Relaxed structures: amorphous SiO2/HfO2 with an oxide layer of 50% Gd and 50% Sn

Each slab has the added oxide between SiO2 below and HfO2 above. Learned potentials melted, quenched and relaxed it. DFT then relaxed only its middle, for up to 12 steps.

A slab (Gd4Hf24O110Si24Sn4), relaxed in r2SCAN:
166
Lattice="10.5 0 0 0 10.5 0 0 0 29" pbc="T T F"
O 3.56 4.599 5.108
O 1.228 3.155 5.311
O 5.62 2.829 5.434
O 6.222 5.467 5.362
O 1.014 5.761 5.461
O 0.452 0.403 5.706
O 6.392 0.08 5.819
Si 5.069 4.354 5.755
Si 2.032 4.522 5.76
O 8.871 6.285 5.776
O 6.923 8.059 5.883
O 0.21 8.219 5.966
Si 7.275 6.494 6.117
Si 0.953 1.858 6.272
Si 10.4 6.647 6.262
Si 6.131 1.59 6.386
Si 10.399 9.663 6.638
Si 7.186 9.444 6.698
O 8.786 9.761 6.809
O 2.431 1.623 6.881
O 7.603 1.926 6.946
O 10.278 2.245 7.326
O 4.848 4.446 7.361
O 2.263 4.556 7.372
O 5.017 1.381 7.54
O 8.531 4.134 7.701
O 7.056 6.276 7.709
Si 8.781 2.547 7.833
O 0.083 6.417 7.872
Si 3.51 1.493 8.074
O 0.661 9.747 8.084
O 6.623 9.384 8.233
Si 3.548 4.322 8.331
Si 7.683 5.137 8.64
O 3.064 0.186 8.883
O 3.448 2.837 8.978
O 2.44 8.053 9.044
Si 1.901 9.57 9.094
O 3.598 5.627 9.289
O 8.688 2.21 9.399
Si 10.11 6.551 9.405
O 9.521 8.053 9.382
O 6.526 4.413 9.54
O 8.799 5.642 9.696
O 4.876 8.036 9.652
Si 6.112 9.063 9.737
Si 3.548 7.144 9.82
O 8.773 10.239 10.063
O 5.811 10.467 10.549
Si 8.995 1.209 10.599
O 0.699 6.464 10.566
O 7.203 8.274 10.638
Si 8.761 8.719 10.62
O 1.477 9.758 10.694
Si 6.162 4.055 11.088
O 10.46 1.367 11.218
O 5.642 2.507 11.21
O 3.248 7.027 11.446
Si 6.27 1.084 11.641
O 4.955 5.003 11.573
Si 1.205 0.494 11.754
O 7.9 1.4 11.773
O 7.472 4.294 11.967
O 9.49 8.471 12.018
O 2.322 1.577 12.173
Gd 0.964 7.734 12.247
Si 3.797 5.735 12.402
O 2.502 4.718 12.477
O 10.196 4.634 12.651
O 6.087 0.587 13.181
O 1.019 10.206 13.206
Si 1.139 4.694 13.355
Sn 8.433 4.332 13.628
O 4.274 6.358 13.776
Sn 1.901 1.44 14.15
O 1.255 6.195 14.097
O 8.957 2.492 14.365
O 1.196 3.406 14.399
Sn 7.534 1.04 14.46
O 3.661 1.31 14.827
O 6.85 4.484 14.863
O 9.336 5.37 15.131
Gd 5.081 7.283 15.555
O 8.312 10.103 15.555
O 0.519 1.228 15.668
O 6.38 1.838 15.817
O 7.508 7.545 15.895
O 5.584 9.571 15.878
Hf 10.374 3.092 16.139
Sn 1.5 6.523 16.113
Si 8.794 6.586 16.109
O 2.953 7.78 16.113
O 10.21 7.531 16.162
Hf 4.585 0.806 16.484
Gd 10.237 9.834 16.583
Hf 6.534 3.756 16.651
O 1.139 4.632 16.722
O 5.289 5.488 16.93
O 8.588 3.125 17.036
O 2.749 0.593 17.339
Hf 7.058 9.345 17.268
O 4.899 2.632 17.461
O 8.513 5.758 17.48
O 8.643 0.237 18.042
O 0.854 2.619 18.1
O 5.631 7.894 18.114
O 5.521 0.028 18.221
O 1.711 6.44 18.25
O 8.69 8.242 18.376
O 0.702 9.536 18.652
O 6.488 4.213 18.823
Hf 1.569 4.446 18.762
Hf 5.235 5.893 18.87
Hf 1.904 0.794 19.036
Gd 8.89 2.674 19.218
O 3.702 4.475 19.226
Hf 8.849 6.382 19.288
Hf 5.168 2.727 19.427
O 10.176 4.691 19.449
Hf 1.854 8.042 19.487
Hf 5.104 9.115 19.626
O 3.115 9.661 19.622
Hf 8.986 9.761 19.754
O 3.76 7.171 19.914
O 7.068 9.544 19.935
O 10.357 1.087 20.017
O 3.441 1.754 19.961
O 6.929 1.869 19.996
O 6.975 6.538 19.991
O 10.497 7.32 20.067
O 1.747 3.025 21.599
O 5.249 3.028 21.596
O 8.741 3.031 21.6
O 1.763 8.274 21.592
O 5.256 8.277 21.592
O 8.749 8.279 21.598
O 1.752 0.499 21.788
O 5.256 0.502 21.787
O 8.754 0.501 21.79
O 1.755 5.747 21.791
O 5.255 5.749 21.794
O 8.755 5.753 21.801
Hf 0.003 1.615 22.081
Hf 3.503 1.616 22.076
Hf 7.003 1.62 22.079
Hf 0.007 6.862 22.081
Hf 3.507 6.865 22.078
Hf 7.003 6.868 22.084
Hf 1.753 4.279 23.184
Hf 5.252 4.279 23.184
Hf 8.751 4.28 23.188
Hf 1.757 9.527 23.176
Hf 5.256 9.53 23.176
Hf 8.754 9.531 23.181
O 0.012 8.233 23.548
O 3.511 8.236 23.549
O 0.005 0.174 23.607
O 3.504 0.178 23.601
O 7.006 0.18 23.604
O 3.502 2.985 23.551
O 6.996 2.986 23.556
O 10.497 2.983 23.554
O 0.007 5.425 23.613
O 3.501 5.428 23.609
O 7.002 5.43 23.613
O 7.001 8.238 23.556

A slab (Gd4Hf24O110Si24Sn4), relaxed in r2SCAN:
166
Lattice="10.5 0 0 0 10.5 0 0 0 29" pbc="T T F"
O 8.038 7.598 5.157
O 1.297 8.131 5.243
O 9.515 9.741 5.18
O 1.598 0.231 5.407
O 1.614 5.299 5.36
O 8.597 4.931 5.543
O 6.602 9.758 5.636
O 2.584 2.646 5.657
Si 0.568 9.525 5.74
Si 8.099 9.102 5.787
O 4.185 0.449 6.118
Si 8.619 6.443 6.121
Si 1.216 6.733 6.083
Si 2.69 1.112 6.24
O 0.085 3.268 6.155
Si 1.607 3.85 6.165
O 10.165 6.702 6.523
Si 9.147 3.828 6.619
O 7.977 2.748 6.784
Si 5.559 10.349 6.776
O 2.138 6.81 7.419
O 8.351 9.051 7.399
O 0.426 9.484 7.367
O 6.371 1.012 7.523
O 7.773 6.522 7.494
O 2.039 4.202 7.683
O 2.243 1.185 7.809
O 9.152 0.88 7.984
Si 7.746 1.691 7.98
O 5.19 9.317 8.008
O 9.245 4.48 8.127
Si 9.56 9.828 8.154
O 4.412 3.05 8.351
Si 2.451 5.575 8.431
Si 8.066 5.465 8.674
O 4.051 5.562 8.677
O 6.657 4.666 8.754
Si 3.313 1.94 8.868
Si 5.086 4.361 9.077
O 4.302 0.802 9.429
O 7.513 2.093 9.523
Si 4.824 9.785 9.507
O 1.287 5.641 9.583
O 9.522 9.386 9.71
O 8.956 6.055 9.944
O 2.481 2.559 10.143
O 3.634 9.005 10.293
O 6.147 9.685 10.454
Si 0.016 6.086 10.559
O 5.023 4.139 10.672
O 1.268 10.103 10.753
O 9.581 1.091 10.991
Si 8.199 1.964 10.98
Si 10.187 10.063 11.029
O 0.473 7.529 11.138
Si 2.678 9.719 11.4
O 8.438 3.368 11.631
Si 2.582 2.173 11.705
O 3.176 0.689 11.869
O 7.179 1.121 12.004
Si 4.275 4.55 12.034
O 0.144 5.212 11.977
O 3.101 5.602 11.973
Si 6.509 10.12 11.959
O 3.699 3.06 12.592
O 9.985 9.598 12.574
O 1.37 2.394 12.742
O 7.498 9.099 12.701
O 2.756 8.799 12.758
Gd 1.559 6.835 12.873
O 5.269 10.389 12.952
O 5.39 4.978 13.122
Gd 9.847 3.576 13.196
Si 8.838 9.12 13.628
O 5.166 7.496 13.91
O 9.105 7.625 14.157
Sn 4.187 9.227 14.206
Si 4.949 5.965 14.327
Gd 6.316 1.532 14.499
O 7.833 3.179 14.512
Hf 2.554 2.304 14.617
O 2.704 0.363 14.773
O 3.357 5.752 14.772
O 8.746 10.177 14.882
O 0.54 2.597 15.047
O 9.709 5.033 15.098
O 1.212 7.648 15.159
O 4.507 2.662 15.266
O 5.523 10.107 15.437
O 5.765 5.33 15.6
Hf 7.66 4.486 15.924
Sn 9.887 6.967 15.855
O 3.667 8.402 16.039
Hf 2.63 6.664 16.427
O 2.416 3.432 16.453
Gd 1.618 9.792 16.471
O 7.172 1.19 16.576
Sn 0.395 3.866 16.559
O 8.012 6.418 16.697
Sn 8.738 10.377 16.94
Hf 4.435 3.907 16.965
O 0.803 5.808 17.022
O 9.997 8.523 17.219
O 6.491 3.672 17.323
Hf 5.234 9.564 17.3
O 0.085 0.718 17.393
O 9.084 3.885 17.438
O 3.416 0.043 17.541
O 7.298 9.055 17.55
O 3.753 5.653 17.699
O 2.054 8.044 17.966
Hf 6.652 1.888 18.419
Hf 7.41 7.213 18.394
O 4.542 2.574 18.461
O 5.262 7.852 18.499
O 8.416 0.809 18.77
O 5.564 0.246 18.944
O 9.34 6.526 19.056
Hf 0.363 7.79 19.196
Hf 3.532 0.957 19.316
Hf 10.326 1.097 19.519
O 1.795 1.788 19.472
Hf 8.731 4.403 19.484
Hf 3.459 7.734 19.47
O 10.064 3.058 19.784
O 7.09 5.941 19.848
O 0.02 9.584 19.798
O 7.32 3.008 19.901
O 1.898 6.554 19.943
O 2.818 9.569 19.927
O 3.41 0.958 21.535
O 8.661 0.958 21.539
O 3.408 4.458 21.537
O 8.66 4.457 21.541
O 3.411 7.958 21.533
O 8.662 7.957 21.539
O 0.882 0.958 21.727
O 6.133 0.958 21.731
O 0.88 4.458 21.731
O 6.13 4.456 21.73
O 0.882 7.958 21.73
O 6.135 7.957 21.73
Hf 1.996 2.709 22.018
Hf 7.248 2.708 22.023
Hf 1.996 6.209 22.017
Hf 7.247 6.206 22.021
Hf 1.998 9.708 22.016
Hf 7.249 9.707 22.02
Hf 4.661 0.956 23.12
Hf 9.913 0.956 23.122
Hf 4.66 4.455 23.121
Hf 9.911 4.457 23.125
Hf 4.661 7.956 23.118
Hf 9.911 7.957 23.123
O 0.559 2.706 23.544
O 3.365 2.709 23.493
O 5.807 2.707 23.548
O 8.617 2.709 23.498
O 0.558 6.208 23.546
O 3.364 6.212 23.492
O 5.806 6.205 23.543
O 8.615 6.209 23.497
O 0.559 9.708 23.543
O 3.366 9.711 23.49
O 5.807 9.706 23.543
O 8.616 9.71 23.496

A slab (Gd4Hf24O110Si24Sn4), relaxed in r2SCAN:
166
Lattice="10.5 0 0 0 10.5 0 0 0 29" pbc="T T F"
O 3.55 8.438 5.01
O 6.117 7.909 5.071
O 8.722 7.001 5.242
O 0.806 8.001 5.204
O 2.307 5.9 5.451
Si 2.321 7.546 5.632
O 5.354 0.035 5.669
O 6.654 5.325 5.712
Si 4.986 8.916 5.696
Si 7.18 6.887 5.802
O 6.625 2.439 6.074
Si 10.06 7.42 6.108
O 7.717 10.283 6.538
Si 6.469 0.862 6.594
O 0.992 3.598 6.645
Si 6.401 3.985 6.655
Si 1.484 5.181 6.699
O 0.138 6.085 6.869
O 4.889 4.062 7.224
O 2.421 7.739 7.247
O 9.618 8.591 7.16
O 7.299 7.582 7.288
O 4.834 8.659 7.303
Si 8.091 9.01 7.525
O 7.447 4.266 7.854
O 2.571 5.163 7.925
Si 1.266 2.675 7.98
O 0.709 1.144 8.092
Si 3.432 8.661 8.097
O 2.777 10.134 8.089
O 6.251 1.048 8.219
O 2.889 2.609 8.171
Si 3.678 4.028 8.291
Si 1.531 0.099 9.046
O 8.081 9.86 8.982
O 0.68 3.443 9.277
Si 7.341 0.811 9.366
Si 7.838 3.84 9.384
O 8.226 2.221 9.461
O 3.702 7.955 9.516
O 0.505 9.485 9.62
O 3.902 4.19 9.9
O 8.848 4.957 10.03
O 6.479 3.99 10.236
O 2.332 0.712 10.322
O 6.498 0.575 10.705
O 8.93 7.673 10.729
Si 5.154 4.524 10.923
Si 3.892 7.249 10.941
O 5.074 6.145 11.004
Gd 1.45 4.125 11.083
Si 9.05 6.134 11.185
Sn 9.907 9.367 11.274
O 2.48 6.511 11.358
O 0.161 5.979 11.616
Si 2.045 0.943 11.899
O 4.161 8.376 12.011
O 0.559 0.342 12.227
O 2.21 2.501 12.18
Si 6.931 0.406 12.263
O 4.911 3.741 12.288
O 8.393 10.217 12.252
Si 1.264 6.89 12.447
O 8.214 5.726 12.488
O 0.641 8.369 12.59
O 3.077 0.054 12.886
O 6.821 1.881 12.916
O 5.803 10.049 13.049
O 10.326 3.86 13.113
Si 4.309 9.481 13.153
Si 5.749 2.989 13.506
O 1.763 6.432 13.869
O 6.733 4.1 14.1
Hf 8.563 4.683 14.137
Si 0.448 3.096 14.399
O 1.129 1.654 14.49
Gd 1.093 9.924 14.514
O 4.704 2.439 14.57
O 4.077 8.778 14.586
O 9.605 6.294 14.999
O 9.449 2.979 15.193
O 1.483 4.019 15.272
O 9.757 10.236 15.571
Gd 2.964 2.32 15.789
Gd 1.14 6.14 15.893
O 2.763 0.182 15.969
O 7.39 8.513 15.996
O 7.819 5.049 16.172
O 1.651 8.324 16.3
Sn 9.457 1.404 16.461
Hf 8.497 6.976 16.528
Hf 3.636 8.991 16.496
O 7.25 0.794 16.597
Si 6.946 9.698 16.953
O 0.709 1.99 17.225
O 5.387 9.607 17.399
O 10.09 7.263 17.605
O 3.423 7.309 17.813
Sn 7.617 4.359 18.026
O 8.609 2.4 18.096
O 3.225 2.482 18.13
O 7.397 6.434 18.202
Hf 1.35 8.247 18.441
O 2.858 9.82 18.4
O 7.8 9.761 18.406
O 6.106 3.085 18.538
O 9.588 4.643 18.455
O 0.231 10.005 18.494
Hf 1.701 1.056 18.655
Sn 7.007 1.264 18.71
O 1.475 6.234 18.98
O 5.165 5.229 19.454
Hf 3.462 6.367 19.641
O 5.378 0.906 19.741
Hf 4.23 2.981 19.748
Hf 10.133 6.068 19.847
O 5.201 7.953 19.925
Hf 9.287 9.612 19.886
Hf 4.223 9.731 19.901
O 0.41 1.554 20.029
Hf 9.71 3.026 19.959
Hf 6.579 6.547 19.991
O 0.05 8.089 20.097
O 3.004 1.109 20.343
O 8.245 1.094 20.326
O 2.983 4.449 20.333
O 7.878 4.755 20.304
O 2.713 8.193 20.336
O 7.997 8.022 20.398
O 0.27 4.481 20.701
O 4.061 2.849 21.976
O 9.311 2.846 21.975
O 4.062 6.337 21.975
O 9.311 6.343 21.974
O 4.065 9.838 21.97
O 9.317 9.84 21.974
O 1.532 2.841 22.165
O 6.782 2.843 22.169
O 1.533 6.34 22.166
O 6.783 6.341 22.171
O 1.537 9.841 22.173
O 6.788 9.839 22.163
Hf 2.648 1.093 22.455
Hf 7.9 1.093 22.451
Hf 2.652 4.592 22.457
Hf 7.901 4.592 22.457
Hf 2.652 8.09 22.453
Hf 7.903 8.09 22.456
Hf 0.063 2.841 23.559
Hf 5.314 2.841 23.561
Hf 0.065 6.34 23.56
Hf 5.314 6.339 23.562
Hf 0.064 9.84 23.562
Hf 5.317 9.838 23.554
O 4.017 1.093 23.926
O 9.265 1.095 23.927
O 4.018 4.598 23.935
O 9.269 4.598 23.932
O 4.021 8.091 23.925
O 9.271 8.093 23.932
O 1.208 1.093 23.984
O 6.458 1.088 23.976
O 1.212 4.588 23.983
O 6.462 4.588 23.986
O 1.213 8.088 23.982
O 6.463 8.092 23.983

A slab (Gd4Hf24O110Si24Sn4), relaxed in r2SCAN:
166
Lattice="10.5 0 0 0 10.5 0 0 0 29" pbc="T T F"
O 10.174 3.996 5.248
O 0.719 6.55 5.316
O 10.313 9.225 5.408
O 7.575 3.194 5.55
O 9.475 1.37 5.639
O 2.319 4.42 5.626
O 6.128 1.006 5.726
O 4.923 3.544 5.9
Si 0.816 5 5.88
Si 9.132 2.937 5.956
Si 0.765 8.012 6.019
O 2.261 8.677 6.079
Si 6.217 2.586 6.227
O 4.152 6.164 6.168
Si 10.264 0.127 6.293
O 5.412 8.695 6.302
Si 3.755 4.588 6.399
O 3.888 0.28 6.479
O 1.303 0.606 6.508
Si 5.433 10.312 6.62
Si 2.505 10.096 6.881
Si 4.936 7.294 7.045
O 0.504 5.069 7.478
O 6.242 6.45 7.492
O 9.269 3.171 7.56
O 0.287 7.834 7.563
O 9.679 10.195 7.755
O 6.409 2.52 7.852
O 8.171 8.088 7.913
O 3.454 4.271 7.963
O 6.099 10.469 8.103
Si 9.75 4.507 8.345
O 4.032 7.667 8.349
Si 9.619 8.668 8.313
O 8.523 5.543 8.472
Si 7.463 6.754 8.485
O 2.544 9.824 8.473
Si 6.594 1.3 8.913
O 1.879 2.71 9.383
Si 3.005 3.864 9.441
Si 3.125 8.612 9.38
O 8.058 1.277 9.546
O 10.149 4.033 9.837
O 9.928 8.59 9.852
O 7.137 7.047 10.04
O 2.054 7.613 10.085
O 5.649 1.338 10.223
O 2.321 5.114 10.171
O 10.437 1.408 10.434
Si 0.642 2.87 10.438
O 4.165 3.363 10.431
O 3.713 9.419 10.684
Si 8.907 1.226 10.918
Si 2.363 6.396 11.114
Si 4.879 2.219 11.318
Si 9.765 8.969 11.374
O 3.931 6.542 11.617
Si 7.508 6.893 11.609
O 8.801 10.241 11.577
O 1.099 3.21 11.928
O 7.553 5.354 12.005
O 8.931 7.679 12.044
O 8.586 2.276 12.084
O 0.701 9.073 12.118
O 3.972 1.268 12.331
O 6.3 7.695 12.347
O 5.77 2.957 12.447
O 1.432 6.276 12.434
Sn 2.845 10.064 12.364
Si 4.789 7.289 12.739
Sn 7.649 3.698 13.058
O 4.045 8.646 13.302
O 1.565 0.617 13.489
Gd 1.287 4.325 13.691
Gd 0.155 7.738 13.91
O 9.346 4.474 14.004
O 5.037 6.344 14.07
Gd 4.9 2.258 14.572
O 3.487 4.179 14.571
O 6.922 3.044 14.73
Hf 0.192 0.929 14.777
O 9.556 9.8 14.831
O 1.819 8.606 15.049
O 0.758 5.986 15.215
O 8.859 7.164 15.242
O 3.792 0.043 15.258
Si 4.291 5.434 15.264
O 0.584 2.873 15.465
Gd 4.967 8.535 15.581
Sn 9.273 5.275 15.827
O 6.72 9.983 15.829
O 3.511 6.694 15.937
Si 2.453 9.86 15.894
O 1.271 0.374 16.251
O 5.314 4.835 16.347
Hf 8.403 8.841 16.3
O 6.653 7.479 16.552
O 5.535 2.116 16.742
Hf 1.665 6.927 16.837
O 3.039 8.937 17.135
O 8.206 4.244 17.238
O 0.091 8.32 17.177
Hf 1.45 3.187 17.312
O 2.433 4.956 17.347
O 8.446 0.475 17.45
Hf 6.431 0.564 17.523
O 10.404 5.47 17.543
O 2.905 1.96 17.672
Hf 6.19 3.796 17.791
O 5.444 9.309 18.199
O 0.381 1.893 18.383
O 8.284 8.461 18.361
Sn 6.463 7.544 18.538
O 7.018 2.143 18.799
O 7.049 5.683 18.914
O 2.168 7.112 18.86
Hf 9.001 1.682 19.076
Hf 9.008 5.307 19.082
Hf 10.356 8.764 19.068
Hf 3.463 8.888 19.15
O 4.758 4.084 19.227
Hf 3.092 5.167 19.251
O 1.652 9.922 19.264
Hf 2.324 1.402 19.457
O 1.989 3.558 19.507
O 4.686 7.155 19.607
O 4.056 0.233 19.738
O 9.515 3.567 19.765
O 9.951 6.949 19.788
O 9.652 10.492 19.822
O 3.268 1.809 21.362
O 8.519 1.811 21.366
O 3.26 5.295 21.365
O 8.51 5.295 21.366
O 3.267 8.799 21.364
O 8.519 8.799 21.365
O 0.543 1.801 21.556
O 5.794 1.804 21.559
O 0.536 5.297 21.561
O 5.786 5.303 21.566
O 0.543 8.796 21.553
O 5.789 8.8 21.56
Hf 9.929 0.048 21.847
Hf 4.678 0.053 21.848
Hf 9.925 7.046 21.849
Hf 9.919 3.548 21.852
Hf 4.673 3.552 21.852
Hf 4.673 7.05 21.852
Hf 2.01 1.8 22.944
Hf 7.261 1.803 22.949
Hf 2.005 5.295 22.948
Hf 2.009 8.796 22.944
Hf 7.259 8.8 22.946
Hf 7.256 5.301 22.952
O 3.301 0.052 23.313
O 8.552 0.053 23.313
O 3.297 3.549 23.322
O 8.546 3.551 23.328
O 3.297 7.048 23.319
O 8.549 7.048 23.317
O 0.862 0.046 23.372
O 6.112 0.052 23.374
O 0.855 3.547 23.378
O 6.106 3.551 23.381
O 0.858 7.049 23.377
O 6.108 7.055 23.382

A slab (Gd4Hf24O110Si24Sn4), relaxed in r2SCAN:
166
Lattice="10.5 0 0 0 10.5 0 0 0 29" pbc="T T F"
O 3.506 0.895 5.021
O 6.03 0.002 5.148
O 8.492 1.073 5.249
O 0.724 1.404 5.171
O 3.828 8.836 5.46
Si 4.524 10.298 5.684
Si 2.151 1.126 5.904
Si 9.848 1.529 6.028
O 1.508 7.546 6.021
Si 7.138 0.727 6.094
O 4.62 3.964 6.133
O 7.426 4.479 6.077
O 1.972 4.996 6.23
O 9.909 5.659 6.311
O 9.697 3.078 6.435
Si 2.565 8.672 6.504
O 1.912 10.171 6.626
O 6.497 2.115 6.664
Si 6.124 3.7 6.736
Si 0.924 6.165 6.695
O 2.488 2.455 6.8
Si 3.104 3.962 6.8
Si 8.919 4.444 6.783
O 4.598 0.019 7.322
O 9.974 0.565 7.341
O 7.571 10.186 7.277
O 3.237 8.404 7.979
Si 8.942 10.105 8.16
O 6.092 4.233 8.279
O 3.309 4.565 8.265
O 0.801 6.593 8.264
O 8.658 4.427 8.402
O 9.435 8.549 8.394
Si 4.135 9.627 8.607
Si 10.413 7.541 9.238
Si 7.33 4.089 9.292
O 5.49 9.072 9.316
O 8.782 0.228 9.626
Si 2.88 4.473 9.81
O 3.355 10.438 9.81
O 1.257 4.294 9.883
O 7.237 2.654 9.999
O 0.937 8.396 10.145
O 9.538 6.653 10.26
O 0.082 1.962 10.444
O 3.493 3.07 10.377
O 7.408 5.185 10.454
Si 5.937 9.422 10.834
Si 9.573 0.779 10.923
O 3.333 5.617 10.916
O 6.37 0.454 10.995
Si 0.498 3.42 11.018
Si 8.796 5.592 11.197
O 6.973 8.28 11.31
Si 7.059 1.859 11.414
Si 3.408 10.323 11.454
O 9.741 4.313 11.551
Si 0.787 8.857 11.703
O 10.169 10.034 11.723
O 4.636 9.324 11.811
O 8.544 1.485 11.936
Si 3.18 2.789 11.949
O 2.132 9.654 12.122
O 3.585 1.256 12.219
O 1.577 3.094 12.21
O 5.479 6.211 12.311
Si 4.005 5.524 12.437
O 6.32 2.713 12.543
Si 6.777 7.168 12.471
O 8.14 6.223 12.554
O 0.549 7.67 12.721
O 3.982 3.912 12.788
O 3.271 6.154 13.763
O 6.847 7.815 13.933
Sn 6.586 2.712 14.534
O 7.366 0.971 14.615
Gd 0.818 7.517 14.833
O 9.947 9.496 14.867
O 8.271 3.822 14.978
O 5.586 4.427 14.96
O 9.857 5.934 15.129
Gd 7.391 5.93 15.174
Gd 7.595 9.502 15.182
O 1.825 4.091 15.519
Sn 10.264 4.067 15.502
Sn 3.811 5.364 15.606
O 2.24 1.105 15.806
O 5.336 9.485 15.818
Hf 0.383 0.116 16.093
O 5.216 2.041 16.122
Sn 4.011 0.366 16.249
O 5.343 6.641 16.168
O 10.148 2.158 16.284
O 2.453 6.633 16.426
O 8.042 7.574 16.447
O 1.624 9.098 16.417
Gd 2.001 2.919 17.411
Hf 5.53 8.066 17.504
O 3.943 4.292 17.568
O 10.411 4.31 17.68
O 9.859 9.873 17.677
O 7.266 4.111 17.829
O 3.827 9.406 17.816
O 7.366 1.652 17.874
O 7.142 9.454 17.852
Hf 5.619 2.769 18.019
O 0.192 7.27 18.022
Hf 2.218 7.872 17.958
O 3.663 1.519 18.085
Hf 8.754 7.994 18.233
Hf 9.113 2.641 18.254
O 0.589 1.658 18.574
O 4.099 7.041 18.575
O 6.804 6.996 18.696
Hf 0.232 5.53 19.321
Hf 7.207 0.21 19.401
Hf 3.597 5.289 19.4
Hf 7.328 5.278 19.444
Hf 0.047 0.026 19.469
Hf 3.917 0.066 19.495
O 5.55 1.423 19.595
O 1.954 6.537 19.578
O 8.991 6.461 19.617
O 1.984 4.035 19.721
O 1.952 9.581 19.728
O 8.937 1.284 19.76
O 5.438 4.246 19.807
O 9.009 3.964 19.866
O 8.887 9.248 19.937
O 5.467 9.376 19.92
O 0.208 5.229 21.531
O 3.693 5.229 21.531
O 7.198 5.228 21.527
O 0.207 10.48 21.535
O 3.702 10.478 21.539
O 7.205 10.479 21.541
O 0.207 2.702 21.733
O 3.705 2.702 21.732
O 7.209 2.703 21.729
O 0.201 7.954 21.726
O 3.7 7.953 21.732
O 7.202 7.953 21.723
Hf 1.955 3.82 22.019
Hf 5.455 3.818 22.013
Hf 8.958 3.817 22.016
Hf 1.951 9.07 22.02
Hf 5.452 9.07 22.023
Hf 8.953 9.07 22.019
Hf 0.207 1.231 23.123
Hf 3.706 1.233 23.122
Hf 7.208 1.236 23.122
Hf 0.201 6.484 23.116
Hf 3.698 6.481 23.116
Hf 7.2 6.483 23.112
O 1.958 2.382 23.55
O 5.459 2.382 23.542
O 8.956 2.383 23.549
O 1.952 5.19 23.493
O 5.448 5.189 23.482
O 8.951 5.192 23.483
O 1.947 7.633 23.546
O 5.453 7.63 23.544
O 8.948 7.632 23.543
O 1.954 10.439 23.494
O 5.455 10.44 23.496
O 8.96 10.44 23.492
